Relaxed structures: Pnnm RuSb2(010) on I-42d AgAlSe2(101)

4 cells of RuSb2(010) on 2 of AgAlSe2(101), with [100] along [010]; the film is strained by +0.3% and −3.1% in the plane and +0.3% along its normal. The learned potential PET-MAD placed the film on the substrate, for up to three pairs of terminations. DFT then relaxed up to 6 Å on each side of the interface, with the rest of the substrate held and the rest of the film rigid, and the same atoms of each slab alone.

The interface (16 Ag, 16 Al, 28 Ru, 56 Sb and 32 Se atoms), relaxed in r2SCAN+rVV10:
148
Lattice="5.9761 0 0 0 12.4091 0 0 0 57.6" pbc="T T F"
Se 1.581 0.528 7.111
Se 4.569 6.733 7.111
Se 1.657 4.367 7.934
Se 4.645 10.572 7.934
Al 2.615 2.254 8.219
Al 5.603 8.458 8.219
Al 3.016 6.144 8.771
Al 0.028 12.348 8.771
Se 4.627 1.885 9.358
Se 1.639 8.09 9.358
Ag 0.173 3.979 10.063
Ag 3.161 10.183 10.063
Se 4.255 5.691 10.79
Se 1.267 11.896 10.79
Ag 3 1.404 11.377
Ag 0.012 7.609 11.377
Se 1.494 3.408 12.28
Se 4.482 9.613 12.28
Al 2.988 5.214 12.744
Al 0 11.418 12.744
Se 4.7 0.92 13.399
Se 1.712 7.125 13.399
Al 0 2.831 14.053
Al 2.988 9.036 14.053
Se 4.482 4.637 14.517
Se 1.494 10.842 14.517
Ag 2.988 0.448 15.363
Ag 0 6.653 15.363
Se 1.276 2.359 16.017
Se 4.264 8.564 16.017
Ag 2.988 4.27 16.672
Ag 0 10.475 16.672
Se 4.482 0.082 17.518
Se 1.494 6.286 17.518
Al 0 1.887 17.982
Al 2.988 8.092 17.982
Se 4.7 3.798 18.636
Se 1.712 10.003 18.636
Al 0 5.709 19.291
Al 2.988 11.914 19.291
Se 1.494 1.311 19.755
Se 4.482 7.515 19.755
Ag 2.988 3.326 20.6
Ag 0 9.531 20.6
Se 1.276 5.237 21.255
Se 4.264 11.442 21.255
Ag 5.915 0.98 21.854
Ag 3.177 6.984 22.02
Se 1.566 9.066 22.643
Se 4.521 2.994 22.768
Al 2.952 10.937 23.198
Al 0.038 4.825 23.252
Se 1.704 0.496 23.765
Se 4.692 6.631 24.156
Al 0.031 8.636 24.408
Al 2.994 2.38 24.541
Se 1.761 4.421 24.871
Se 4.528 10.432 24.939
Ag 5.866 0.249 25.616
Ag 5.769 3.189 25.912
Se 1.538 8.53 26.275
Se 3.832 1.708 26.659
Ag 3.721 6.017 26.936
Ag 4.013 8.865 27.076
Sb 0.439 5.749 28.195
Sb 0.482 12.033 28.294
Sb 0.599 2.719 28.53
Sb 0.482 8.866 28.614
Ru 4.591 7.297 29.384
Ru 4.622 10.494 29.443
Ru 4.635 1.174 29.457
Ru 4.636 4.274 29.505
Sb 2.598 5.79 30.245
Sb 2.76 8.888 30.346
Sb 2.656 12.032 30.262
Sb 2.721 2.721 30.388
Sb 5.66 1.164 31.774
Sb 5.665 4.265 31.793
Sb 5.642 7.34 31.764
Sb 5.654 10.481 31.776
Ru 1.593 2.706 32.743
Ru 1.581 5.829 32.722
Ru 1.577 8.916 32.694
Ru 1.589 12.02 32.703
Sb 3.489 1.163 33.674
Sb 3.489 4.266 33.674
Sb 3.489 7.368 33.674
Sb 3.489 10.47 33.674
Sb 0.498 2.72 35.126
Sb 0.498 5.822 35.126
Sb 0.498 8.924 35.126
Sb 0.498 12.027 35.126
Ru 4.56 1.168 36.078
Ru 4.56 4.27 36.078
Ru 4.56 7.372 36.078
Ru 4.56 10.475 36.078
Sb 2.648 2.723 37.036
Sb 2.648 5.826 37.036
Sb 2.648 8.928 37.036
Sb 2.648 12.03 37.036
Sb 5.636 1.173 38.481
Sb 5.636 4.275 38.481
Sb 5.636 7.378 38.481
Sb 5.636 10.48 38.481
Ru 1.573 2.719 39.439
Ru 1.573 5.821 39.439
Ru 1.573 8.923 39.439
Ru 1.573 12.025 39.439
Sb 3.489 1.163 40.393
Sb 3.489 4.266 40.393
Sb 3.489 7.368 40.393
Sb 3.489 10.47 40.393
Sb 0.498 2.72 41.845
Sb 0.498 5.822 41.845
Sb 0.498 8.924 41.845
Sb 0.498 12.027 41.845
Ru 4.56 1.168 42.797
Ru 4.56 4.27 42.797
Ru 4.56 7.372 42.797
Ru 4.56 10.475 42.797
Sb 2.648 2.723 43.756
Sb 2.648 5.826 43.756
Sb 2.648 8.928 43.756
Sb 2.648 12.03 43.756
Sb 5.636 1.173 45.201
Sb 5.636 4.275 45.201
Sb 5.636 7.378 45.201
Sb 5.636 10.48 45.201
Ru 1.56 2.722 46.161
Ru 1.56 5.825 46.161
Ru 1.56 8.927 46.161
Ru 1.56 12.029 46.161
Sb 3.472 1.175 47.082
Sb 3.472 4.278 47.082
Sb 3.472 7.38 47.082
Sb 3.472 10.482 47.082
Sb 0.475 2.723 48.603
Sb 0.475 5.825 48.603
Sb 0.475 8.927 48.603
Sb 0.475 12.03 48.603
Ru 4.471 1.171 49.393
Ru 4.471 4.274 49.393
Ru 4.471 7.376 49.393
Ru 4.471 10.478 49.393
Sb 2.67 2.72 50.553
Sb 2.67 5.822 50.553
Sb 2.67 8.924 50.553
Sb 2.67 12.027 50.553

The strained slab of Pnnm RuSb2(010) alone (28 Ru and 56 Sb atoms), relaxed in r2SCAN+rVV10:
84
Lattice="5.9761 0 0 0 12.4091 0 0 0 35.84" pbc="T T F"
Sb 0.454 2.787 6.798
Sb 0.454 5.889 6.798
Sb 0.454 8.992 6.798
Sb 0.454 12.094 6.798
Ru 4.617 1.236 7.979
Ru 4.617 4.338 7.979
Ru 4.617 7.44 7.979
Ru 4.617 10.542 7.979
Sb 2.628 2.787 8.758
Sb 2.628 5.889 8.758
Sb 2.628 8.991 8.758
Sb 2.628 12.093 8.758
Sb 5.649 1.235 10.255
Sb 5.649 4.338 10.255
Sb 5.649 7.44 10.255
Sb 5.649 10.542 10.255
Ru 1.569 2.787 11.199
Ru 1.569 5.889 11.199
Ru 1.569 8.991 11.199
Ru 1.569 12.093 11.199
Sb 3.472 1.234 12.152
Sb 3.472 4.336 12.152
Sb 3.472 7.439 12.152
Sb 3.472 10.541 12.152
Sb 0.482 2.79 13.604
Sb 0.482 5.893 13.604
Sb 0.482 8.995 13.604
Sb 0.482 12.097 13.604
Ru 4.543 1.238 14.556
Ru 4.543 4.34 14.556
Ru 4.543 7.443 14.556
Ru 4.543 10.545 14.556
Sb 2.631 2.794 15.514
Sb 2.631 5.896 15.514
Sb 2.631 8.998 15.514
Sb 2.631 12.101 15.514
Sb 5.62 1.244 16.959
Sb 5.62 4.346 16.959
Sb 5.62 7.448 16.959
Sb 5.62 10.55 16.959
Ru 1.557 2.789 17.917
Ru 1.557 5.891 17.917
Ru 1.557 8.993 17.917
Ru 1.557 12.096 17.917
Sb 3.472 1.234 18.871
Sb 3.472 4.336 18.871
Sb 3.472 7.439 18.871
Sb 3.472 10.541 18.871
Sb 0.482 2.79 20.323
Sb 0.482 5.893 20.323
Sb 0.482 8.995 20.323
Sb 0.482 12.097 20.323
Ru 4.543 1.238 21.275
Ru 4.543 4.34 21.275
Ru 4.543 7.443 21.275
Ru 4.543 10.545 21.275
Sb 2.631 2.794 22.234
Sb 2.631 5.896 22.234
Sb 2.631 8.998 22.234
Sb 2.631 12.101 22.234
Sb 5.62 1.244 23.679
Sb 5.62 4.346 23.679
Sb 5.62 7.448 23.679
Sb 5.62 10.55 23.679
Ru 1.544 2.793 24.639
Ru 1.544 5.895 24.639
Ru 1.544 8.997 24.639
Ru 1.544 12.1 24.639
Sb 3.455 1.246 25.56
Sb 3.455 4.348 25.56
Sb 3.455 7.45 25.56
Sb 3.455 10.553 25.56
Sb 0.459 2.793 27.081
Sb 0.459 5.896 27.081
Sb 0.459 8.998 27.081
Sb 0.459 12.1 27.081
Ru 4.455 1.242 27.871
Ru 4.455 4.344 27.871
Ru 4.455 7.447 27.871
Ru 4.455 10.549 27.871
Sb 2.654 2.79 29.031
Sb 2.654 5.893 29.031
Sb 2.654 8.995 29.031
Sb 2.654 12.097 29.031

The interface (16 Ag, 16 Al, 28 Ru, 56 Sb and 32 Se atoms), relaxed in r2SCAN+rVV10:
148
Lattice="5.9761 0 0 0 12.4091 0 0 0 57.6" pbc="T T F"
Se 3.868 2.917 7.152
Se 0.88 9.122 7.152
Ag 5.735 1.438 7.748
Ag 2.747 7.642 7.748
Ag 5.642 4.197 8.525
Ag 2.654 10.402 8.525
Se 1.631 0.427 9.013
Se 4.619 6.631 9.013
Al 3.069 2.38 9.296
Al 0.081 8.584 9.296
Se 1.736 4.245 10.075
Se 4.724 10.45 10.075
Al 2.989 6.187 10.72
Al 0.001 12.392 10.72
Se 4.474 1.778 11.175
Se 1.486 7.982 11.175
Ag 0 3.775 12.021
Ag 2.988 9.979 12.021
Se 4.264 5.686 12.675
Se 1.276 11.89 12.675
Ag 2.988 1.392 13.33
Ag 0 7.597 13.33
Se 1.494 3.408 14.175
Se 4.482 9.613 14.175
Al 2.988 5.214 14.639
Al 0 11.418 14.639
Se 4.7 0.92 15.294
Se 1.712 7.125 15.294
Al 0 2.831 15.949
Al 2.988 9.036 15.949
Se 4.482 4.637 16.412
Se 1.494 10.842 16.412
Ag 2.988 0.448 17.258
Ag 0 6.653 17.258
Se 1.276 2.359 17.913
Se 4.264 8.564 17.913
Ag 2.988 4.27 18.567
Ag 0 10.475 18.567
Se 4.482 0.082 19.413
Se 1.494 6.286 19.413
Al 0 1.887 19.877
Al 2.988 8.092 19.877
Se 4.7 3.798 20.531
Se 1.712 10.003 20.531
Al 0 5.709 21.186
Al 2.988 11.914 21.186
Se 1.494 1.311 21.65
Se 4.482 7.515 21.65
Ag 5.784 9.691 22.357
Ag 3.062 3.264 22.575
Se 1.36 5.24 23.054
Se 4.174 11.541 23.267
Ag 0.26 0.789 23.918
Ag 3.063 7.122 23.869
Se 1.399 9.119 24.419
Se 4.668 2.795 24.618
Al 0.05 4.709 24.956
Al 2.851 10.845 25.185
Se 4.652 6.469 25.818
Se 1.957 0.569 25.959
Al 0.021 8.469 26.252
Se 1.979 4.232 26.377
Al 3.709 2.35 26.823
Se 4.192 10.004 26.992
Sb 0.69 0.645 28.415
Sb 0.861 6.966 28.36
Sb 0.994 10.004 28.407
Sb 0.743 3.848 28.583
Ru 4.778 2.282 29.065
Ru 4.911 11.369 29.232
Ru 4.896 5.471 29.312
Ru 4.931 8.496 29.392
Sb 2.989 0.668 30.112
Sb 3.028 3.816 30.24
Sb 2.991 6.948 30.25
Sb 3.002 10.014 30.348
Sb 5.897 2.249 31.622
Sb 5.907 11.552 31.642
Sb 5.913 5.369 31.674
Sb 5.935 8.462 31.707
Ru 1.843 0.712 32.553
Ru 1.847 3.794 32.581
Ru 1.856 6.899 32.605
Ru 1.845 10.027 32.638
Sb 3.752 2.254 33.562
Sb 3.752 5.356 33.562
Sb 3.752 8.458 33.562
Sb 3.752 11.56 33.562
Sb 0.762 0.708 35.013
Sb 0.762 3.81 35.013
Sb 0.762 6.912 35.013
Sb 0.762 10.014 35.013
Ru 4.823 2.258 35.966
Ru 4.823 5.36 35.966
Ru 4.823 8.463 35.966
Ru 4.823 11.565 35.966
Sb 2.911 0.711 36.924
Sb 2.911 3.814 36.924
Sb 2.911 6.916 36.924
Sb 2.911 10.018 36.924
Sb 5.9 2.263 38.369
Sb 5.9 5.366 38.369
Sb 5.9 8.468 38.369
Sb 5.9 11.57 38.369
Ru 1.837 0.706 39.327
Ru 1.837 3.809 39.327
Ru 1.837 6.911 39.327
Ru 1.837 10.013 39.327
Sb 3.752 2.254 40.281
Sb 3.752 5.356 40.281
Sb 3.752 8.458 40.281
Sb 3.752 11.56 40.281
Sb 0.762 0.708 41.733
Sb 0.762 3.81 41.733
Sb 0.762 6.912 41.733
Sb 0.762 10.014 41.733
Ru 4.823 2.258 42.685
Ru 4.823 5.36 42.685
Ru 4.823 8.463 42.685
Ru 4.823 11.565 42.685
Sb 2.911 0.711 43.643
Sb 2.911 3.814 43.643
Sb 2.911 6.916 43.643
Sb 2.911 10.018 43.643
Sb 5.9 2.263 45.089
Sb 5.9 5.366 45.089
Sb 5.9 8.468 45.089
Sb 5.9 11.57 45.089
Ru 1.824 0.71 46.048
Ru 1.824 3.813 46.048
Ru 1.824 6.915 46.048
Ru 1.824 10.017 46.048
Sb 3.735 2.266 46.97
Sb 3.735 5.368 46.97
Sb 3.735 8.47 46.97
Sb 3.735 11.572 46.97
Sb 0.739 0.711 48.491
Sb 0.739 3.813 48.491
Sb 0.739 6.915 48.491
Sb 0.739 10.018 48.491
Ru 4.735 2.262 49.281
Ru 4.735 5.364 49.281
Ru 4.735 8.466 49.281
Ru 4.735 11.569 49.281
Sb 2.933 0.708 50.441
Sb 2.933 3.81 50.441
Sb 2.933 6.912 50.441
Sb 2.933 10.015 50.441
